Relaxed surfaces of Ni3AlSi2 (P6/mmm)

Miller indices refer to the conventional cell with roughly a = 4.9 Å, c = 3.7 Å. A slab's termination, or an adsorbate's site, needn't be the most stable one. Unless it was free, the lattice is the bulk crystal's, which may come from another functional.

A (10-10) slab (4 Al, 12 Ni and 8 Si atoms), relaxed in r2SCAN with the first 12 atoms held:
24
Lattice="3.7424 0 0 0 4.8741 0 0 0 29.4573" pbc="T T F"
Ni 0 0 11.211
Al 0 2.437 11.211
Si 1.871 0 12.618
Ni 0 1.219 13.322
Ni 0 3.656 13.322
Si 1.871 2.437 14.025
Al 0 0 15.432
Ni 0 2.437 15.432
Si 1.871 2.437 16.839
Ni 0 1.219 17.543
Ni 0 3.656 17.543
Si 1.871 0 18.246
Al 0 0 6.979
Ni 0 2.437 6.987
Si 1.871 2.437 8.253
Ni 0 1.222 9.108
Ni 0 3.652 9.108
Si 1.871 0 9.773
Ni 0 0 19.642
Al 0 2.437 19.649
Si 1.871 0 21.116
Ni 0 1.243 21.734
Ni 0 3.631 21.734
Si 1.871 2.437 22.117

A (0001) slab (4 Al, 12 Ni and 8 Si atoms), relaxed in r2SCAN with the first 12 atoms held:
24
Lattice="4.8741 0 0 -2.437 4.2211 0 0 0 27.0784" pbc="T T F"
Si 2.437 1.407 10.732
Si 0 2.814 10.732
Al 0 0 12.604
Ni 2.437 0 12.604
Ni -1.219 2.111 12.604
Ni 1.219 2.111 12.604
Si 2.437 1.407 14.475
Si 0 2.814 14.475
Al 0 0 16.346
Ni 2.437 0 16.346
Ni -1.219 2.111 16.346
Ni 1.219 2.111 16.346
Si 2.437 1.407 6.972
Si 0 2.814 6.972
Al 0 0 8.705
Ni 2.437 0 8.877
Ni -1.219 2.111 8.877
Ni 1.219 2.111 8.877
Si 2.437 1.407 18.211
Si 0 2.814 18.211
Ni 2.437 0 19.971
Ni -1.219 2.111 19.971
Ni 1.219 2.111 19.971
Al 0 0 20.257

A (20-21) slab (6 Al, 18 Ni and 12 Si atoms), relaxed in r2SCAN:
36
Lattice="4.8741 0 0 2.437 8.593 0 0 0 23.7845" pbc="T T F"
Si 4.874 0.263 7.099
Al 4.874 6.56 7.207
Ni 2.437 6.64 7.306
Ni 1.248 2.232 7.389
Ni 3.626 2.232 7.389
Si 2.437 4.229 7.531
Si 4.874 3.576 8.714
Al 2.437 1.063 9.057
Ni 3.654 5.533 9.116
Ni 6.094 5.533 9.116
Ni 4.874 1.249 9.215
Si 2.437 7.501 9.427
Si 4.874 6.762 10.69
Al 2.437 4.412 10.908
Ni 4.874 4.437 10.917
Ni 1.223 0.131 10.996
Ni 3.651 0.131 10.996
Si 4.874 2.116 11.317
Si 2.437 1.442 12.468
Ni 1.214 3.428 12.789
Ni 3.66 3.428 12.789
Al 2.437 7.74 12.877
Ni 4.874 7.715 12.867
Si 4.874 5.39 13.095
Si 2.437 4.651 14.357
Ni 2.437 2.31 14.57
Al 4.874 2.496 14.728
Ni 3.654 6.619 14.668
Ni 6.094 6.619 14.668
Si 4.874 8.576 15.07
Si 2.437 7.923 16.254
Ni 1.189 1.327 16.396
Ni 3.685 1.327 16.396
Ni 2.437 5.511 16.478
Al 4.874 5.592 16.577
Si 2.437 3.296 16.685

A (11-21) slab (12 Al, 36 Ni and 24 Si atoms), relaxed in r2SCAN:
72
Lattice="8.4422 0 0 0 8.9319 0 0 0 26.2332" pbc="T T F"
Al 0 8.424 7.507
Si 2.271 7.124 7.671
Si 6.171 7.124 7.671
Si 1.481 2.79 8.052
Si 6.961 2.79 8.052
Ni 2.054 4.906 8.057
Ni 6.388 4.906 8.057
Ni 2.129 0.446 8.16
Ni 6.314 0.446 8.16
Ni 4.221 8.004 8.413
Al 0 5.803 8.733
Al 4.221 1.347 9.002
Ni 0 1.38 9.014
Ni 4.221 5.698 9.005
Si 2.853 4.205 10.019
Si 5.589 4.205 10.019
Ni 2.12 6.519 9.975
Ni 6.323 6.519 9.975
Ni 2.112 1.941 10.125
Ni 6.33 1.941 10.125
Si 1.338 8.72 10.17
Si 7.104 8.72 10.17
Al 4.221 7.362 10.851
Al 0 2.742 11.021
Ni 4.221 2.616 11.112
Ni 0 7.063 11.065
Si 1.429 5.546 12.027
Si 7.013 5.546 12.027
Ni 2.126 3.368 12.07
Ni 6.316 3.368 12.07
Ni 2.12 7.744 12.124
Ni 6.322 7.744 12.124
Si 2.789 1.095 12.16
Si 5.654 1.095 12.16
Ni 0 3.991 13.118
Al 4.221 4.06 13.102
Al 0 8.385 13.132
Ni 4.221 8.454 13.115
Si 1.432 2.418 14.073
Si 7.01 2.418 14.073
Ni 2.101 4.701 14.109
Ni 6.341 4.701 14.109
Ni 2.095 0.145 14.163
Ni 6.347 0.145 14.163
Si 2.792 6.899 14.206
Si 5.65 6.899 14.206
Ni 0 0.897 15.121
Al 4.221 0.771 15.212
Ni 4.221 5.382 15.169
Al 0 5.083 15.382
Ni 2.109 1.572 16.108
Ni 6.333 1.572 16.108
Si 2.883 3.725 16.063
Si 5.559 3.725 16.063
Si 1.368 8.24 16.214
Si 7.074 8.24 16.214
Ni 2.101 5.927 16.258
Ni 6.341 5.927 16.258
Ni 4.221 2.133 17.22
Al 0 2.167 17.232
Ni 0 6.747 17.229
Al 4.221 6.642 17.5
Ni 0 4.441 17.821
Ni 2.092 3.067 18.073
Ni 6.35 3.067 18.073
Si 2.74 0.723 18.181
Si 5.702 0.723 18.181
Ni 2.167 7.539 18.177
Ni 6.275 7.539 18.177
Si 1.95 5.321 18.562
Si 6.492 5.321 18.562
Al 4.221 4.021 18.726

A (30-31) slab (16 Al, 48 Ni and 32 Si atoms), relaxed in r2SCAN:
96
Lattice="4.8741 0 0 0 23.989 0 0 0 24.5162" pbc="T T F"
Al 0 23.755 6.904
Ni 2.437 23.923 7.004
Si 2.437 21.75 7.582
Si 0 17.775 7.749
Ni 1.245 19.77 7.735
Ni 3.629 19.77 7.735
Si 2.437 5.752 7.759
Ni 1.2 7.719 7.755
Ni 3.674 7.719 7.755
Si 0 9.625 7.91
Al 0 3.462 8.232
Al 2.437 15.483 8.224
Ni 2.437 3.603 8.29
Ni 0 15.618 8.306
Si 2.437 1.336 8.81
Si 2.437 9.325 8.842
Ni 1.185 11.309 8.934
Ni 3.689 11.309 8.934
Si 0 13.321 8.888
Si 0 21.308 8.866
Ni 1.224 23.305 9.004
Ni 3.65 23.305 9.004
Al 0 6.877 9.595
Al 2.437 18.875 9.554
Ni 2.437 7.065 9.7
Ni 0 19.079 9.684
Si 2.437 12.788 10.186
Si 0 0.775 10.308
Ni 1.22 2.769 10.282
Ni 3.654 2.769 10.282
Si 2.437 4.774 10.264
Ni 1.216 14.799 10.288
Ni 3.658 14.799 10.288
Si 0 16.792 10.262
Al 0 10.498 10.871
Ni 2.437 10.518 10.906
Ni 0 22.472 10.917
Al 2.437 22.462 10.922
Si 0 4.265 11.622
Ni 1.223 6.248 11.628
Ni 3.651 6.248 11.628
Si 2.437 8.278 11.618
Si 2.437 16.268 11.632
Ni 1.223 18.256 11.604
Ni 3.651 18.256 11.604
Si 0 20.257 11.638
Ni 2.437 13.988 12.229
Ni 0 2.041 12.287
Al 2.437 2.026 12.263
Al 0 14.003 12.253
Si 0 7.752 12.898
Ni 1.214 9.782 12.888
Ni 3.66 9.782 12.888
Si 2.437 11.764 12.894
Si 2.437 19.762 12.878
Ni 1.214 21.763 12.912
Ni 3.66 21.763 12.912
Si 0 23.751 12.885
Ni 0 5.512 13.61
Al 2.437 5.532 13.645
Ni 2.437 17.546 13.599
Al 0 17.557 13.595
Ni 1.221 1.23 14.228
Ni 3.653 1.23 14.228
Ni 1.217 13.26 14.234
Ni 3.657 13.26 14.234
Si 2.437 15.255 14.209
Si 0 3.241 14.33
Si 0 11.255 14.252
Si 2.437 23.226 14.254
Ni 0 8.965 14.816
Ni 2.437 20.94 14.832
Al 2.437 9.153 14.921
Al 0 21.143 14.962
Ni 1.213 16.714 15.512
Ni 3.661 16.714 15.512
Si 2.437 2.708 15.628
Ni 1.252 4.72 15.582
Ni 3.622 4.72 15.582
Si 0 6.704 15.675
Si 0 14.693 15.706
Si 2.437 18.711 15.651
Ni 2.437 0.412 16.21
Ni 0 12.426 16.226
Al 0 0.546 16.292
Al 2.437 12.568 16.284
Si 2.437 6.404 16.606
Ni 1.237 8.31 16.761
Ni 3.637 8.31 16.761
Si 0 10.278 16.758
Ni 1.192 20.249 16.781
Ni 3.682 20.249 16.781
Si 2.437 22.244 16.767
Si 0 18.269 16.934
Ni 0 16.095 17.512
Al 2.437 16.264 17.612

A (21-31) slab (14 Al, 42 Ni and 28 Si atoms), relaxed in r2SCAN:
84
Lattice="8.9319 0 0 -3.6124 11.7473 0 0 0 24.2533" pbc="T T F"
Ni 3.981 0.997 7.106
Si 1.882 1.624 7.4
Ni 0.001 0.519 7.504
Al 4.249 3.217 7.627
Ni 0.075 2.968 7.818
Si -0.49 7.015 7.795
Ni -1.661 8.815 7.806
Si 5.433 10.123 7.921
Si 7.39 4.65 8.03
Al 3.235 8.66 8.096
Ni 5.228 5.161 8.449
Ni -1.289 11.224 8.385
Ni 0.689 5.277 8.498
Ni 3.397 11.062 8.469
Si 2.982 5.756 8.816
Si 1.103 11.516 8.819
Al 5.747 7.467 8.938
Al 7.479 1.622 9.028
Ni 1.431 7.467 9.11
Ni 3.278 1.558 9.313
Si 1.673 3.37 9.354
Si -0.174 9.322 9.366
Ni 2.023 9.686 9.948
Ni -0.58 3.772 9.996
Ni 3.867 3.827 10.001
Ni -2.407 9.702 9.969
Si 6.099 4.357 10.382
Si 4.25 10.253 10.423
Al 1.729 0.228 10.6
Ni 6.227 0.195 10.633
Al -0.058 6.088 10.599
Ni 4.482 6.076 10.618
Si 2.888 7.753 10.929
Si 4.717 1.936 11.02
Ni 0.636 8.303 11.339
Ni 6.937 2.398 11.399
Ni 2.418 2.451 11.383
Ni 5.121 8.295 11.359
Si -1.566 8.803 11.91
Si 0.214 2.905 11.964
Ni -1.33 4.647 12.127
Al 3.136 4.647 12.127
Ni -3.136 10.52 12.127
Al 1.33 10.52 12.127
Si 7.838 0.491 12.343
Si 6.059 6.389 12.289
Ni 1.151 0.999 12.894
Ni 5.636 0.99 12.915
Ni 3.855 6.843 12.87
Ni -0.665 6.896 12.854
Si 1.555 7.358 13.233
Si 3.384 1.54 13.324
Ni 1.79 3.217 13.635
Ni 0.045 9.099 13.62
Al 6.33 3.205 13.654
Al 4.543 9.065 13.653
Si -1.59 10.788 13.831
Si 0.173 4.937 13.871
Ni 2.405 5.467 14.253
Ni 6.852 5.522 14.257
Ni 5.067 11.339 14.285
Ni 0.637 11.355 14.306
Si 4.599 5.923 14.9
Ni 2.994 7.735 14.94
Si 2.834 11.719 14.887
Ni 4.841 1.827 15.143
Al -1.206 7.672 15.226
Al 0.525 1.826 15.316
Si 3.29 3.537 15.437
Si 1.557 9.525 15.434
Ni 5.583 4.016 15.756
Ni 1.044 4.133 15.805
Ni -0.737 9.979 15.785
Ni 3.949 9.817 15.868
Al 3.037 0.634 16.157
Si -1.118 4.643 16.224
Si -2.774 10.918 16.333
Ni 7.933 0.479 16.448
Ni 6.197 6.326 16.436
Si 6.762 2.279 16.458
Al 2.023 6.077 16.626
Ni -2.661 8.775 16.749
Si 4.391 7.67 16.854
Ni 2.292 8.296 17.147

A (21-32) slab (9 Al, 27 Ni and 18 Si atoms), relaxed in r2SCAN with the first 20 atoms held:
54
Lattice="6.1451 0 0 1.5868 10.3206 0 0 0 24.9064" pbc="T T F"
Ni 5.799 2.561 10.632
Al 3.52 7.722 10.632
Si 4.659 4.566 11.037
Ni 4.832 0.408 11.239
Ni 2.553 5.568 11.239
Si 6.592 6.571 11.441
Al 1.587 3.415 11.846
Ni 5.453 8.575 11.846
Si 2.726 0.259 12.251
Ni 0.62 1.262 12.453
Ni 4.486 6.422 12.453
Si 4.659 2.264 12.656
Ni 3.52 4.269 13.06
Al 7.386 9.429 13.06
Si 2.38 6.273 13.465
Ni 2.553 2.115 13.667
Ni 6.419 7.276 13.667
Si 4.313 8.278 13.87
Al 5.453 5.122 14.274
Ni 3.174 10.283 14.274
Si 2.389 7.059 7.334
Al 5.702 0.127 7.512
Ni 6.565 8.165 7.686
Si 4.675 9.266 7.843
Al 5.724 5.99 8.149
Ni 1.798 0.864 8.224
Si 6.31 2.525 8.243
Ni 2.584 8.94 8.72
Si 2.776 5.154 8.816
Ni 4.64 3.972 8.883
Al 3.96 1.621 9.123
Ni 2.088 3.078 9.261
Ni 1.527 6.933 9.508
Si 6.582 8.902 9.839
Ni 6.703 4.775 10.031
Ni 4.427 9.898 10.075
Si 0.763 0.543 10.212
Si 0.472 1.96 14.736
Ni 4.505 2.956 14.831
Ni 2.217 8.126 14.876
Si 2.388 3.939 15.111
Ni 1.284 5.967 15.451
Al 3.362 0.912 15.714
Si 6.231 7.953 15.818
Ni 6.415 3.838 16.073
Ni 4.126 8.97 16.13
Si 2.122 10.03 16.361
Ni 5.423 1.622 16.641
Al 3.152 6.867 16.807
Si 4.36 3.673 17.083
Ni 6.177 9.743 17.11
Ni 2.371 4.695 17.221
Si 6.34 5.573 17.511
Ni 5.251 7.465 17.71

A (11-20) slab (15 Al, 45 Ni and 30 Si atoms), relaxed in r2SCAN with the first 30 atoms held:
90
Lattice="8.4422 0 0 0 11.2272 0 0 0 26.1652" pbc="T T F"
Ni 0 0 11.864
Al 4.221 0 11.864
Si 1.407 1.871 11.864
Si 7.035 1.871 11.864
Ni 0 3.742 11.864
Al 4.221 3.742 11.864
Si 1.407 5.614 11.864
Si 7.035 5.614 11.864
Ni 0 7.485 11.864
Al 4.221 7.485 11.864
Si 1.407 9.356 11.864
Si 7.035 9.356 11.864
Ni 2.111 0 13.083
Ni 6.332 0 13.083
Ni 2.111 3.742 13.083
Ni 6.332 3.742 13.083
Ni 2.111 7.485 13.083
Ni 6.332 7.485 13.083
Al 0 0 14.301
Ni 4.221 0 14.301
Si 2.814 1.871 14.301
Si 5.628 1.871 14.301
Al 0 3.742 14.301
Ni 4.221 3.742 14.301
Si 2.814 5.614 14.301
Si 5.628 5.614 14.301
Al 0 7.485 14.301
Ni 4.221 7.485 14.301
Si 2.814 9.356 14.301
Si 5.628 9.356 14.301
Ni 0 0.001 7.045
Ni 0 3.746 7.048
Ni 0 7.485 7.048
Si 1.255 1.874 7.317
Si 7.187 1.874 7.317
Si 1.259 5.614 7.308
Si 7.183 5.614 7.308
Si 1.256 9.357 7.322
Si 7.186 9.357 7.322
Ni 2.116 0.003 8.195
Ni 6.326 0.003 8.195
Ni 2.116 3.745 8.199
Ni 6.326 3.745 8.199
Ni 2.117 7.483 8.193
Ni 6.325 7.483 8.193
Si 2.872 1.872 9.384
Si 5.57 1.872 9.384
Al 0 3.74 9.418
Si 2.868 5.615 9.385
Si 5.574 5.615 9.385
Al 0 7.491 9.417
Si 2.868 9.355 9.384
Si 5.574 9.355 9.384
Al 0 11.224 9.415
Ni 4.221 3.743 9.463
Ni 4.221 7.486 9.463
Ni 4.221 11.224 9.463
Ni 2.122 0 10.65
Ni 6.321 0 10.65
Ni 2.122 3.742 10.654
Ni 6.32 3.742 10.654
Ni 2.122 7.485 10.651
Ni 6.32 7.485 10.651
Ni 2.169 0.088 15.508
Ni 6.273 0.088 15.508
Ni 2.068 3.71 15.497
Ni 6.374 3.71 15.497
Ni 2.1 7.4 15.583
Ni 6.343 7.4 15.583
Si 1.286 9.426 16.337
Si 7.156 9.426 16.337
Ni 0 0.118 16.559
Ni 0 2.761 16.646
Al 4.221 3.878 16.825
Al 0 5.043 16.774
Al 4.221 7.589 16.831
Ni 0 7.471 16.978
Si 1.984 1.772 17.067
Si 6.458 1.772 17.067
Si 2.005 6.225 17.688
Si 6.437 6.225 17.688
Ni 2.045 3.994 17.793
Ni 6.398 3.994 17.793
Ni 2.27 8.418 18.003
Ni 6.172 8.418 18.003
Ni 1.97 10.906 17.992
Ni 6.472 10.906 17.992
Al 4.221 10.052 18.205
Al 0 1.15 18.65
Al 0 9.567 18.632
